Relaxed structures from a DFT study of interstitial H near the interface of amorphous SiO2 on amorphous InGaZnO4 (model 2)

They can include metastable forms and reference structures, such as a clean host or a free molecule. Learned potentials proposed many of the starting structures, and made any amorphous part.

A periodic cell (Ga20HIn20O150Si35Zn20, net moment 1 μB), relaxed in r2SCAN:
246
Lattice="11 0 0 0 11 0 0 0 26.7144" pbc="T T T"
O 7.032 1.482 0.13
In 8.45 5.855 0.111
In 0.008 9.028 0.053
Zn 9.076 1.173 0.234
O 3.536 9.012 0.152
O 7.282 3.985 0.519
Zn 10.759 3.547 0.621
O 6.701 6.936 0.733
O 6.814 9.516 0.882
Zn 5.953 0.225 1.013
O 9.77 10.545 0.986
Ga 2.577 10.49 1.096
Zn 2.653 7.518 1.232
O 9.713 7.786 1.248
Zn 2.302 2.495 1.665
O 3.942 6.167 1.692
O 4.257 0.054 1.764
O 9.587 2.433 1.793
H 4.418 3.608 1.829
O 1.437 9.169 1.79
O 1.118 4.025 2.049
O 9.097 5.331 2.108
O 1.665 0.816 2.181
In 8.489 9.227 2.249
Zn 10.669 6.609 2.413
Zn 10.579 0.707 2.456
O 3.841 3.351 2.573
In 7.911 3.452 2.564
In 5.702 6.697 2.582
O 1.476 6.847 2.918
In 2.816 5.254 3.235
O 6.624 1.965 3.273
O 7.465 7.65 3.441
Ga 4.567 10.269 3.443
O 8.947 10.81 3.525
O 6.72 5.067 3.609
Ga 1.627 8.597 3.629
O 3.529 8.772 3.684
O 6.366 10.194 3.743
In 0.016 3.598 3.786
Ga 8.459 5.985 3.853
Zn 4.887 2.328 4.041
O 0.149 1.623 4.233
Zn 1.898 0.801 4.305
Ga 7.382 0.663 4.397
O 9.102 4.077 4.406
O 4.423 6.294 4.397
O 10.039 6.757 4.432
O 3.861 0.652 4.456
O 0.905 10.011 4.615
O 1.589 4.59 4.98
Zn 6.883 8.683 5.107
Zn 10.071 0.082 5.158
Ga 5.702 5.147 5.301
O 4.455 3.686 5.365
Ga 3.709 7.735 5.461
O 1.786 7.776 5.528
O 8.621 1.352 5.633
O 5.029 9.028 5.952
Ga 2.742 3.589 6.12
In 0.205 6.357 6.14
O 6.648 6.731 6.09
O 8.305 9.58 6.091
O 6.154 1 6.206
O 2.354 1.767 6.269
In 9.023 3.253 6.415
O 6.957 4.207 6.41
In 4.293 0.084 6.507
Ga 1.079 9.472 6.464
O 10.973 10.964 6.931
O 3.987 6.672 7.019
O 9.507 5.298 7.126
O 2.688 9.874 7.245
Zn 7.853 0.377 7.268
Zn 6.192 2.65 7.339
Ga 7.691 5.782 7.319
Ga 0.875 1.478 7.417
O 10.911 3.04 7.376
O 10.855 8.306 7.434
Zn 5.575 7.755 7.48
Ga 9.031 8.832 7.576
O 2.862 4.104 7.859
O 8.063 2.266 8.128
O 1.067 6.074 8.171
Ga 2.974 5.948 8.348
O 8.169 7.401 8.346
O 4.417 0.619 8.58
Zn 10.99 4.494 8.683
O 8.364 10.128 8.775
Zn 3.344 2.495 8.86
O 5.407 3.043 9.038
O 5.41 8.738 9.047
O 1.663 1.437 9.08
O 7.17 5.237 9.068
Ga 0.66 7.81 9.226
In 3.531 9.711 9.165
O 2.571 7.737 9.532
Ga 8.598 2.694 9.822
O 4.147 5.736 9.812
Ga 8.698 6.172 9.804
Ga 5.64 4.638 9.933
O 0.508 9.572 10.021
Zn 9.836 10.57 10.002
O 9.481 4.382 10.148
O 9.968 1.505 10.152
O 10.316 7.065 10.219
In 7.029 8.948 10.294
In 5.236 1.316 10.459
Ga 0.697 1.998 10.518
O 3.654 2.633 10.843
O 1.034 3.822 10.82
O 7.357 2.151 11.107
Ga 3.693 7.085 11.12
O 3.501 10.605 11.053
O 7.877 7.121 11.175
O 6.099 10.612 11.331
O 8.74 9.742 11.512
Ga 2.731 3.93 11.651
In 1.57 10.123 11.732
O 5.893 4.737 11.764
Zn 10.573 4.682 11.905
O 5.298 7.859 11.861
O 0.91 1.107 12.098
O 2.975 5.698 12.236
In 9.66 7.951 12.237
O 2.705 8.278 12.263
In 7.656 0.405 12.428
Zn 6.926 3.388 12.673
O 10.78 6.309 12.843
In 6.689 6.417 12.769
In 4.406 9.646 12.755
Zn 1.467 7.056 13.163
O 0.308 9.069 13.299
O 2.601 3.426 13.425
O 6.193 1.826 13.481
O 8.085 4.744 13.523
O 10.349 3.474 13.603
O 9.004 0.748 13.848
O 8.167 7.593 13.826
O 2.449 10.5 13.792
In 0.961 2.112 13.886
O 5.6 10.468 14.21
In 3.475 5.088 14.255
O 5.29 6.225 14.416
Si 1.146 9.863 14.479
Si 9.182 4.11 14.568
Si 5.623 0.989 14.757
O 0.18 0.079 15.001
Si 9.538 0.003 15.143
O 2.178 6.513 15.076
O 4.17 1.548 15.23
O 8.965 9.519 15.331
O 8.304 3.046 15.428
Si 8.178 8.123 15.353
O 4.038 8.245 15.616
O 1.649 2.481 15.735
O 9.865 5.029 15.741
Si 5.311 7.244 15.712
O 6.616 8.15 15.813
O 1.447 8.927 15.755
O 6.611 1.16 16.05
Si 2.531 7.776 16.048
Si 3.177 2.424 16.133
O 3.888 3.997 16.155
O 9.205 0.809 16.496
Si 7.995 1.875 16.491
O 8.899 7.261 16.497
O 5.102 6.234 16.964
Si 9.411 5.851 17.066
Si 4.657 4.755 17.428
O 2.558 7.521 17.631
O 3.188 1.961 17.67
O 5.923 3.901 17.868
O 8.236 5.094 17.883
O 7.988 2.445 18.003
O 10.568 6.168 18.156
O 0.766 0.789 18.405
Si 7.412 3.858 18.509
O 3.64 4.84 18.654
Si 2.037 1.78 18.781
Si 2.582 7.925 19.196
O 1.411 3.193 19.256
O 9.885 9.781 19.253
O 3 9.462 19.46
Si 10.871 0.06 19.56
Si 10.863 6.552 19.709
O 1.133 7.542 19.777
O 2.907 1.091 19.967
O 3.651 7.05 20.018
O 7.396 3.909 20.12
Si 3.805 5.458 20.152
O 9.937 1.142 20.349
O 9.691 7.429 20.429
O 0.137 5.154 20.505
Si 2.572 10.615 20.526
Si 9.301 8.995 20.596
O 0.974 10.522 20.633
Si 1.27 3.997 20.654
O 5.266 5.249 20.734
O 2.665 4.741 21.035
O 7.708 9.059 20.956
Si 6.509 4.457 21.363
Si 9.406 0.595 21.79
O 0.994 2.869 21.781
O 9.832 9.982 21.83
O 7.782 0.548 21.889
O 3.21 10.498 21.978
O 5.892 3.228 22.213
Si 7.252 10.02 22.215
O 7.339 5.467 22.28
O 5.662 9.877 22.32
O 10.053 1.516 22.945
Si 4.415 10.614 23.024
Si 0.475 2.267 23.178
O 4.904 1.105 23.397
O 9.627 4.984 23.407
O 8.824 7.406 23.365
Si 8.271 5.881 23.534
Si 5.343 2.635 23.59
O 7.86 9.742 23.702
O 1.408 1.221 24.017
O 3.994 3.382 24.158
O 0.488 3.481 24.23
O 0.955 6.008 24.252
Si 8.884 8.674 24.374
O 3.888 9.928 24.38
Si 10.794 4.898 24.496
O 6.499 2.848 24.721
O 3.233 7.357 24.776
O 10.325 9.174 24.829
O 7.588 5.648 24.95
Si 2.069 6.388 25.362
O 5.596 8.341 25.428
Si 4.01 8.662 25.366
Si 1.252 1.27 25.644
Si 3.499 3.547 25.682
O 8.167 8.201 25.781
O 2.773 4.971 25.885
O 10.268 4.926 26.053
O 10.85 1.848 26.215
O 2.445 2.364 26.228
Si 6.434 2.945 26.34
O 1.582 10.816 26.255
Si 6.742 8.278 26.535
O 4.815 3.244 26.649
O 1.313 7.154 26.565

A periodic cell (Ga20HIn20O150Si35Zn20, net moment 1 μB), relaxed in r2SCAN:
246
Lattice="11 0 0 0 11 0 0 0 26.7144" pbc="T T T"
In 8.384 5.691 0.033
O 3.582 9.078 0.143
In 10.971 9.052 0.078
Zn 8.989 1.165 0.241
O 6.846 1.388 0.3
O 7.244 3.881 0.538
Zn 10.767 3.492 0.613
O 6.698 6.799 0.701
Zn 5.713 10.907 0.687
O 6.79 9.379 0.848
O 9.716 10.572 1.006
Ga 2.518 10.538 1.115
Zn 2.652 7.581 1.233
O 9.733 7.869 1.333
O 9.506 2.406 1.749
Zn 2.381 2.55 1.746
O 3.942 6.253 1.662
O 4.21 0.079 1.779
O 1.444 9.18 1.803
O 1.035 4.052 2.02
O 9.067 5.369 2.068
O 1.615 0.864 2.161
In 8.463 9.262 2.28
Zn 10.552 0.76 2.447
Zn 10.687 6.596 2.368
H 6.401 1.511 2.557
In 7.973 3.523 2.593
In 5.705 6.65 2.569
O 3.614 3.355 2.916
O 1.479 6.842 2.932
In 2.838 5.253 3.173
O 6.594 1.992 3.38
O 7.433 7.655 3.436
Ga 4.549 10.256 3.443
O 6.749 5.061 3.633
Ga 1.615 8.595 3.642
O 8.918 10.841 3.573
O 3.525 8.754 3.683
O 6.355 10.212 3.714
In 0.099 3.663 3.845
Ga 8.475 6.032 3.839
Zn 4.683 2.396 4.149
O 0.15 1.669 4.223
Zn 1.898 0.836 4.285
O 9.146 4.094 4.394
O 4.433 6.259 4.403
O 10.047 6.779 4.425
O 3.851 0.613 4.492
Ga 7.379 0.545 4.593
O 0.911 10.035 4.611
Zn 10.116 0.156 5.147
O 1.569 4.684 5.086
Zn 6.848 8.642 5.112
Ga 5.721 5.161 5.333
Ga 3.702 7.712 5.447
O 1.783 7.801 5.537
O 4.554 3.662 5.647
O 8.649 1.385 5.686
O 5.013 9.016 5.946
In 0.219 6.366 6.14
O 6.636 6.748 6.113
O 8.221 9.622 6.09
O 6.179 0.981 6.194
Ga 2.737 3.656 6.18
O 2.342 1.83 6.259
In 9.049 3.297 6.438
O 7.034 4.24 6.396
In 4.311 0.055 6.523
Ga 1.077 9.496 6.463
O 10.979 10.995 6.927
O 3.971 6.669 7.02
O 9.532 5.338 7.125
Zn 6.145 2.72 7.276
Ga 7.722 5.819 7.323
O 2.678 9.898 7.264
Zn 7.89 0.457 7.362
Ga 0.89 1.502 7.423
O 10.904 3.052 7.437
O 10.834 8.343 7.421
Zn 5.548 7.757 7.498
Ga 9.011 8.871 7.552
O 2.772 4.136 7.941
O 8.032 2.318 8.146
O 1.056 6.128 8.19
Ga 2.962 5.99 8.378
O 8.173 7.436 8.35
O 4.432 0.633 8.575
Zn 0.079 4.498 8.739
O 8.373 10.152 8.784
Zn 3.346 2.513 8.873
O 5.394 3.078 9.008
O 5.405 8.767 9.046
O 1.677 1.431 9.087
O 7.187 5.258 9.064
Ga 0.648 7.837 9.22
In 3.52 9.735 9.18
O 2.57 7.756 9.546
Ga 8.603 2.724 9.831
O 4.175 5.777 9.809
Ga 8.711 6.188 9.808
Ga 5.652 4.66 9.922
O 0.514 9.595 10.018
Zn 9.836 10.578 10.023
O 9.961 1.517 10.153
O 9.488 4.403 10.166
O 10.315 7.096 10.232
In 7.025 8.948 10.298
In 5.271 1.345 10.436
Ga 0.695 1.991 10.514
O 1.034 3.825 10.802
O 3.678 2.641 10.852
O 7.356 2.162 11.108
Ga 3.699 7.096 11.13
O 3.49 10.617 11.064
O 7.875 7.125 11.18
O 6.096 10.626 11.32
O 8.735 9.744 11.518
Ga 2.731 3.929 11.648
In 1.566 10.121 11.742
O 5.9 4.744 11.755
Zn 10.566 4.675 11.919
O 5.304 7.873 11.865
O 0.9 1.107 12.098
O 2.979 5.696 12.231
In 9.656 7.95 12.247
O 2.708 8.28 12.277
In 7.647 0.405 12.433
Zn 6.916 3.392 12.677
O 10.779 6.304 12.849
In 6.685 6.418 12.773
In 4.406 9.658 12.75
Zn 1.466 7.051 13.161
O 0.306 9.066 13.303
O 2.577 3.427 13.419
O 6.195 1.828 13.489
O 8.073 4.737 13.541
O 10.336 3.464 13.606
O 8.164 7.582 13.835
O 2.442 10.502 13.802
O 8.994 0.722 13.859
In 0.95 2.102 13.89
O 5.604 10.466 14.205
In 3.466 5.079 14.255
O 5.279 6.22 14.416
Si 1.143 9.856 14.487
Si 9.172 4.095 14.577
Si 5.62 0.984 14.758
O 0.175 0.068 15.011
O 2.17 6.502 15.074
O 4.163 1.538 15.223
Si 9.533 10.979 15.153
O 8.976 9.49 15.349
O 8.303 3.023 15.436
Si 8.169 8.104 15.364
O 4.028 8.234 15.632
O 1.642 2.471 15.736
Si 5.301 7.234 15.715
O 9.856 5.01 15.754
O 6.604 8.144 15.812
O 1.441 8.915 15.76
O 6.601 1.145 16.055
Si 3.169 2.407 16.133
Si 2.52 7.76 16.053
O 3.88 3.981 16.154
O 9.195 0.782 16.506
Si 7.99 1.851 16.496
O 8.866 7.228 16.512
O 5.096 6.217 16.964
Si 9.401 5.827 17.08
Si 4.655 4.736 17.424
O 2.537 7.489 17.633
O 3.179 1.928 17.665
O 5.925 3.881 17.849
O 8.243 5.061 17.916
O 7.982 2.414 18.009
O 10.566 6.157 18.157
O 0.752 0.759 18.404
Si 7.403 3.823 18.515
O 3.641 4.807 18.653
Si 2.027 1.746 18.777
O 1.404 3.163 19.245
Si 2.576 7.889 19.199
O 9.871 9.75 19.258
O 2.986 9.428 19.458
Si 10.855 0.032 19.558
Si 10.856 6.52 19.716
O 1.136 7.496 19.796
O 2.895 1.054 19.965
O 3.657 7.018 20.009
O 7.358 3.843 20.125
Si 3.793 5.425 20.151
O 9.919 1.109 20.352
O 9.689 7.401 20.438
O 0.112 5.112 20.498
Si 2.554 10.579 20.524
Si 1.253 3.962 20.645
Si 9.295 8.965 20.604
O 0.957 10.49 20.63
O 5.241 5.195 20.755
O 2.64 4.72 21.027
O 7.702 9.026 20.961
Si 6.506 4.435 21.371
Si 9.399 0.566 21.799
O 0.989 2.826 21.765
O 9.823 9.952 21.842
O 7.778 0.512 21.918
O 3.182 10.445 21.98
O 7.376 5.493 22.193
Si 7.243 9.983 22.22
O 5.938 3.25 22.308
O 5.649 9.869 22.294
O 10.043 1.501 22.944
Si 4.402 10.6 23.001
Si 0.473 2.243 23.171
O 4.852 1.107 23.342
O 9.627 4.931 23.379
O 8.871 7.363 23.359
Si 8.281 5.846 23.481
Si 5.317 2.614 23.634
O 7.819 9.666 23.712
O 1.386 1.191 24.021
O 3.972 3.372 24.19
O 0.516 3.473 24.207
O 0.912 6.019 24.275
Si 8.881 8.624 24.375
O 3.936 9.921 24.382
Si 10.785 4.87 24.48
O 6.441 2.705 24.814
O 3.184 7.369 24.791
O 7.542 5.57 24.863
O 10.289 9.187 24.85
Si 2.028 6.392 25.387
O 5.583 8.247 25.417
Si 4.011 8.646 25.362
Si 1.2 1.262 25.647
Si 3.442 3.538 25.71
O 8.177 8.076 25.766
O 2.727 4.973 25.894
O 10.236 4.871 26.029
O 10.776 1.825 26.178
O 2.37 2.364 26.234
O 1.53 10.805 26.262
Si 6.311 2.849 26.428
Si 6.746 8.136 26.506
O 1.289 7.173 26.591
O 4.724 3.211 26.69

A periodic cell (Ga20HIn20O150Si35Zn20, charge -1), relaxed in r2SCAN:
246
Lattice="11 0 0 0 11 0 0 0 26.7144" pbc="T T T"
O 1.311 7.013 0.014
In 8.32 5.755 0.056
In 0.023 9.064 0.063
O 6.947 1.404 0.178
O 3.495 9.064 0.155
Zn 8.944 1.103 0.277
O 7.223 3.932 0.522
Zn 10.611 3.435 0.585
O 6.729 6.952 0.733
O 6.983 9.569 0.807
O 9.796 10.551 0.994
Zn 5.885 0.103 1.059
Ga 2.524 10.535 1.135
O 9.826 7.791 1.248
Zn 2.728 7.591 1.323
Zn 2.248 2.616 1.713
O 3.952 6.196 1.719
O 4.194 0.066 1.811
O 9.446 2.388 1.772
Zn 10.972 6.295 1.754
O 1.455 9.153 1.825
O 0.881 4.151 1.928
O 9.11 5.36 2.039
O 1.568 0.877 2.118
In 8.607 9.234 2.269
Zn 10.526 0.783 2.488
H 5.183 8.666 2.471
In 7.896 3.55 2.625
In 5.694 6.922 2.613
O 1.406 6.777 2.972
O 3.353 3.317 3.052
In 2.904 5.316 3.292
O 6.582 2.128 3.377
Ga 4.574 10.097 3.428
O 7.619 7.764 3.462
O 8.945 10.894 3.513
O 6.803 5.242 3.607
Ga 1.437 8.518 3.684
In 0.133 3.664 3.827
Ga 8.619 6.136 3.76
O 6.378 10.31 3.802
O 3.274 8.861 3.931
Zn 4.746 2.367 3.973
Zn 1.922 0.763 4.195
O 0.217 1.684 4.275
O 3.85 0.581 4.425
Ga 7.353 0.772 4.404
O 9.21 4.136 4.393
O 4.432 6.35 4.468
O 0.763 9.998 4.621
O 9.999 6.882 4.659
O 1.571 4.671 5.114
Zn 6.931 8.77 5.086
Zn 10.056 0.11 5.165
Ga 5.785 5.214 5.262
O 4.6 3.705 5.533
Ga 3.646 7.805 5.51
O 8.628 1.408 5.63
O 1.693 7.772 5.628
O 5.057 9.067 5.952
Ga 2.819 3.638 6.118
O 6.653 6.792 6.139
O 8.324 9.659 6.133
O 6.154 1.041 6.244
In 0.211 6.335 6.2
O 2.445 1.818 6.333
In 9.048 3.299 6.401
O 7.06 4.277 6.379
In 4.284 0.117 6.457
Ga 1.046 9.486 6.471
O 10.985 0.009 6.95
O 3.93 6.794 7.084
Zn 6.139 2.759 7.228
O 2.68 9.892 7.227
Zn 7.83 0.436 7.268
O 9.531 5.31 7.253
Ga 7.719 5.837 7.325
Ga 0.914 1.514 7.39
O 10.913 3.052 7.402
Zn 5.579 7.813 7.464
O 10.844 8.366 7.532
Ga 9.034 8.883 7.599
O 2.85 4.146 7.878
O 8.049 2.313 8.12
O 1.057 6.103 8.246
Ga 2.958 5.972 8.365
O 8.18 7.453 8.39
O 4.407 0.629 8.57
Zn 10.976 4.508 8.696
Zn 3.335 2.51 8.831
O 8.34 10.174 8.806
O 5.407 3.083 8.988
O 1.654 1.455 9.089
O 7.16 5.281 9.073
O 5.399 8.74 9.071
In 3.531 9.73 9.135
Ga 0.641 7.834 9.258
O 2.552 7.792 9.591
Ga 8.582 2.721 9.804
O 4.127 5.758 9.832
Ga 8.697 6.187 9.813
Ga 5.627 4.663 9.912
Zn 9.819 10.603 10.015
O 0.462 9.585 10.082
O 9.937 1.533 10.2
O 9.462 4.397 10.186
O 10.318 7.062 10.272
In 7.043 8.965 10.268
In 5.267 1.347 10.39
Ga 0.679 2.011 10.512
O 3.686 2.658 10.827
O 1.029 3.829 10.842
O 3.485 10.603 11.041
O 7.334 2.168 11.093
Ga 3.674 7.113 11.127
O 7.87 7.139 11.187
O 6.088 10.636 11.312
O 8.723 9.752 11.531
Ga 2.74 3.935 11.637
In 1.571 10.133 11.742
O 5.883 4.753 11.753
Zn 10.566 4.702 11.911
O 5.285 7.867 11.874
O 0.905 1.118 12.094
O 2.954 5.708 12.236
In 9.653 7.96 12.244
O 2.704 8.292 12.312
In 7.645 0.422 12.411
Zn 6.904 3.4 12.658
In 4.414 9.669 12.722
In 6.675 6.429 12.762
O 10.762 6.311 12.886
Zn 1.45 7.066 13.167
O 0.296 9.077 13.313
O 2.616 3.425 13.417
O 6.197 1.837 13.488
O 8.066 4.735 13.541
O 10.338 3.468 13.611
O 8.157 7.582 13.841
O 2.43 10.533 13.803
O 8.968 0.716 13.866
In 0.966 2.117 13.874
In 3.467 5.101 14.24
O 5.581 10.474 14.202
O 5.283 6.23 14.422
Si 1.137 9.875 14.485
Si 9.169 4.096 14.572
Si 5.613 0.992 14.75
O 0.165 0.082 15.014
O 2.169 6.512 15.081
O 4.163 1.559 15.224
Si 9.526 10.979 15.153
O 8.301 3.026 15.438
Si 8.167 8.106 15.366
O 8.986 9.484 15.361
O 4.029 8.246 15.634
O 1.639 2.493 15.727
Si 5.302 7.249 15.716
O 9.848 5.01 15.756
O 6.603 8.162 15.817
O 1.446 8.935 15.76
Si 2.52 7.775 16.049
O 6.593 1.144 16.051
Si 3.167 2.435 16.122
O 3.877 4.008 16.148
O 9.184 0.779 16.508
Si 7.982 1.85 16.489
O 8.849 7.223 16.522
O 5.101 6.236 16.971
Si 9.398 5.825 17.084
Si 4.656 4.754 17.42
O 2.538 7.502 17.63
O 3.177 1.969 17.658
O 5.924 3.892 17.837
O 8.252 5.053 17.933
O 7.968 2.408 18.005
O 10.568 6.163 18.154
O 0.763 0.783 18.398
Si 7.396 3.817 18.515
O 3.647 4.823 18.654
Si 2.033 1.774 18.774
Si 2.581 7.907 19.193
O 9.89 9.77 19.247
O 1.405 3.18 19.264
O 2.994 9.447 19.443
Si 10.87 0.053 19.555
Si 10.861 6.537 19.711
O 1.14 7.516 19.79
O 2.914 1.077 19.947
O 3.661 7.037 20.006
O 7.337 3.822 20.122
Si 3.801 5.444 20.152
O 9.931 1.134 20.34
O 9.695 7.422 20.424
O 0.121 5.135 20.503
Si 2.578 10.603 20.512
Si 9.305 8.988 20.593
O 0.979 10.518 20.623
Si 1.259 3.983 20.663
O 5.253 5.221 20.748
O 2.65 4.741 21.031
O 7.714 9.048 20.952
Si 6.491 4.416 21.373
Si 9.397 0.591 21.784
O 0.992 2.86 21.794
O 9.84 9.982 21.819
O 7.775 0.528 21.883
O 3.231 10.475 21.951
O 7.386 5.442 22.202
Si 7.261 9.997 22.224
O 5.871 3.227 22.27
O 5.673 9.832 22.334
O 10.03 1.528 22.93
Si 4.416 10.569 23.023
Si 0.458 2.262 23.193
O 8.827 7.392 23.313
O 4.907 1.059 23.392
O 9.658 4.994 23.387
Si 8.281 5.864 23.482
Si 5.317 2.594 23.635
O 7.893 9.725 23.699
O 1.365 1.196 24.027
O 3.947 3.302 24.193
O 0.48 3.478 24.24
O 0.96 6.003 24.347
O 3.855 9.858 24.345
Si 8.912 8.634 24.358
Si 10.785 4.895 24.517
O 6.46 2.79 24.773
O 10.355 9.121 24.814
O 7.543 5.601 24.859
O 3.222 7.315 24.9
Si 4.005 8.654 25.408
Si 2.079 6.317 25.48
O 5.6 8.385 25.48
Si 1.172 1.236 25.659
Si 3.46 3.457 25.73
O 8.187 8.114 25.733
O 2.777 4.897 25.933
O 10.2 4.906 26.049
O 10.738 1.789 26.164
O 2.347 2.328 26.254
O 1.522 10.78 26.258
Si 6.357 2.86 26.4
Si 6.798 8.292 26.539
O 4.746 3.108 26.685

A periodic cell (Ga20HIn20O150Si35Zn20, net moment 1 μB), relaxed in r2SCAN:
246
Lattice="11 0 0 0 11 0 0 0 26.7144" pbc="T T T"
In 8.328 5.671 0.027
In 10.931 9.121 0.039
O 6.939 1.376 0.092
O 3.444 9.108 0.117
Zn 8.944 1.136 0.209
O 7.198 3.89 0.527
Zn 10.653 3.424 0.577
O 6.715 6.848 0.694
Zn 5.883 0.091 0.943
O 6.802 9.416 0.948
O 9.707 10.571 1
Ga 2.492 10.573 1.123
Zn 2.565 7.647 1.168
O 9.815 7.812 1.264
O 9.45 2.377 1.738
Zn 2.291 2.663 1.714
Zn 10.943 6.278 1.717
O 4.215 0.052 1.769
O 1.392 9.205 1.821
O 0.898 4.163 1.923
O 9.097 5.339 2.028
O 3.999 6.695 1.955
O 1.603 0.931 2.127
In 8.57 9.215 2.29
Zn 10.503 0.789 2.471
In 7.91 3.471 2.634
In 5.91 6.677 2.619
O 3.558 3.479 2.839
O 1.431 6.797 2.884
H 3.788 8.053 2.997
In 2.925 5.375 3.317
O 6.582 2.029 3.36
O 7.589 7.671 3.473
Ga 4.6 10.345 3.452
O 3.498 8.794 3.607
O 8.939 10.845 3.554
O 6.821 5.101 3.664
Ga 1.39 8.502 3.651
In 0.155 3.691 3.839
Ga 8.715 6.062 3.797
O 6.376 10.199 3.768
Zn 4.782 2.474 3.943
Zn 1.887 0.834 4.245
O 0.162 1.692 4.234
Ga 7.342 0.708 4.449
O 9.221 4.166 4.397
O 3.83 0.66 4.458
O 4.49 6.346 4.503
O 10.11 6.924 4.585
O 0.892 10.015 4.613
O 1.629 4.688 5.092
Zn 6.91 8.697 5.138
Zn 10.066 0.131 5.169
Ga 5.791 5.173 5.34
O 4.577 3.691 5.526
O 1.819 7.793 5.513
O 8.63 1.411 5.637
Ga 3.705 7.716 5.61
O 4.998 9.049 5.927
O 8.31 9.624 6.126
O 6.176 0.985 6.23
Ga 2.813 3.633 6.159
In 0.239 6.359 6.209
O 6.671 6.781 6.156
O 2.402 1.809 6.295
In 9.07 3.296 6.423
O 7.057 4.251 6.429
In 4.277 0.141 6.516
Ga 1.083 9.517 6.478
O 10.998 0.017 6.922
O 4.005 6.709 7.141
O 9.551 5.316 7.206
Zn 7.874 0.418 7.298
Zn 6.194 2.699 7.296
O 2.702 9.877 7.255
Ga 0.913 1.52 7.425
O 10.94 3.07 7.403
Ga 7.744 5.825 7.355
Zn 5.625 7.797 7.514
O 10.895 8.352 7.47
Ga 9.065 8.868 7.593
O 2.852 4.125 7.914
O 8.078 2.297 8.135
O 1.084 6.109 8.231
Ga 2.978 5.95 8.429
O 8.213 7.441 8.384
O 4.42 0.641 8.594
Zn 0.013 4.51 8.727
O 8.398 10.16 8.8
Zn 3.363 2.51 8.883
O 5.434 3.069 9.025
O 1.679 1.448 9.098
O 7.182 5.285 9.095
O 5.443 8.793 9.06
In 3.549 9.732 9.182
Ga 0.68 7.843 9.265
O 2.592 7.767 9.589
Ga 8.608 2.718 9.829
Ga 8.723 6.195 9.838
Ga 5.661 4.651 9.948
O 4.154 5.737 9.874
O 0.531 9.604 10.046
Zn 9.859 10.598 10.033
O 9.976 1.533 10.176
O 9.49 4.404 10.183
O 10.339 7.092 10.261
In 7.067 8.973 10.305
In 5.276 1.341 10.454
Ga 0.708 2.014 10.529
O 1.052 3.84 10.83
O 3.696 2.658 10.859
O 7.367 2.17 11.116
O 3.518 10.619 11.072
Ga 3.703 7.104 11.163
O 7.894 7.147 11.202
O 6.12 10.632 11.34
O 8.764 9.762 11.537
Ga 2.753 3.946 11.661
O 5.91 4.75 11.781
In 1.592 10.139 11.759
Zn 10.589 4.695 11.931
O 5.312 7.874 11.879
O 0.921 1.121 12.107
O 2.97 5.714 12.263
In 9.674 7.966 12.27
O 2.723 8.297 12.314
In 7.675 0.424 12.44
Zn 6.933 3.399 12.69
In 6.699 6.43 12.785
In 4.429 9.663 12.764
O 10.787 6.318 12.878
Zn 1.473 7.069 13.191
O 0.32 9.084 13.322
O 2.615 3.431 13.432
O 6.21 1.832 13.494
O 8.093 4.75 13.543
O 10.357 3.477 13.614
O 8.173 7.6 13.85
O 2.454 10.528 13.817
O 9.013 0.747 13.872
In 0.974 2.118 13.895
O 5.613 10.473 14.225
In 3.481 5.097 14.268
O 5.296 6.239 14.431
Si 1.158 9.878 14.501
Si 9.19 4.109 14.579
Si 5.633 0.994 14.767
O 0.189 0.088 15.028
O 2.184 6.517 15.095
Si 9.549 0.001 15.165
O 4.178 1.554 15.231
O 8.315 3.041 15.438
Si 8.183 8.126 15.376
O 8.985 9.514 15.357
O 4.043 8.252 15.646
O 1.656 2.493 15.742
Si 5.317 7.253 15.729
O 9.869 5.026 15.756
O 6.621 8.162 15.834
O 1.458 8.936 15.774
O 6.614 1.16 16.063
Si 3.185 2.429 16.133
Si 2.535 7.779 16.066
O 3.899 4 16.155
O 9.208 0.802 16.518
Si 8.002 1.87 16.499
O 8.893 7.253 16.519
O 5.111 6.236 16.978
Si 9.411 5.843 17.079
Si 4.66 4.757 17.431
O 2.549 7.509 17.646
O 3.191 1.959 17.668
O 5.921 3.897 17.874
O 8.24 5.086 17.904
O 7.989 2.438 18.01
O 10.577 6.157 18.159
O 0.757 0.778 18.377
Si 7.41 3.846 18.514
O 3.624 4.838 18.643
Si 2.023 1.774 18.761
O 1.389 3.185 19.234
Si 2.571 7.914 19.209
O 9.872 9.762 19.22
Si 10.85 0.049 19.522
O 2.988 9.452 19.464
Si 10.856 6.539 19.714
O 1.124 7.531 19.796
O 2.884 1.086 19.955
O 3.637 7.037 20.033
O 7.381 3.87 20.124
Si 3.785 5.443 20.144
O 9.904 1.129 20.301
O 9.677 7.416 20.419
O 0.121 5.139 20.509
Si 2.543 10.613 20.514
Si 1.252 3.977 20.639
Si 9.281 8.982 20.563
O 0.945 10.518 20.608
O 5.248 5.222 20.714
O 7.685 9.04 20.912
O 2.648 4.717 21.025
Si 6.491 4.442 21.35
Si 9.365 0.587 21.74
O 7.742 0.532 21.836
O 0.976 2.839 21.756
O 9.798 9.977 21.797
O 3.167 10.5 21.971
O 5.878 3.238 22.234
O 7.337 5.488 22.211
Si 7.219 10.004 22.164
O 5.626 9.858 22.254
O 9.999 1.515 22.895
Si 4.396 10.595 22.987
Si 0.433 2.237 23.143
O 8.814 7.405 23.344
O 4.897 1.078 23.37
O 9.606 4.985 23.376
Si 8.249 5.885 23.478
Si 5.31 2.615 23.59
O 7.809 9.725 23.659
O 1.337 1.177 23.993
O 3.938 3.33 24.149
O 0.447 3.452 24.196
O 0.941 5.962 24.284
Si 8.844 8.677 24.349
O 3.885 9.885 24.334
Si 10.758 4.866 24.473
O 6.45 2.82 24.735
O 10.28 9.2 24.801
O 7.513 5.629 24.863
O 3.154 7.35 24.865
Si 2.042 6.306 25.415
Si 3.965 8.669 25.377
O 5.539 8.315 25.498
Si 1.15 1.249 25.618
Si 3.445 3.463 25.681
O 8.135 8.199 25.754
O 2.796 4.925 25.922
O 10.206 4.878 26.023
O 10.717 1.798 26.135
O 2.324 2.345 26.201
O 1.474 10.802 26.259
Si 6.337 2.849 26.356
Si 6.737 8.227 26.549
O 4.727 3.097 26.641
O 1.233 6.981 26.657
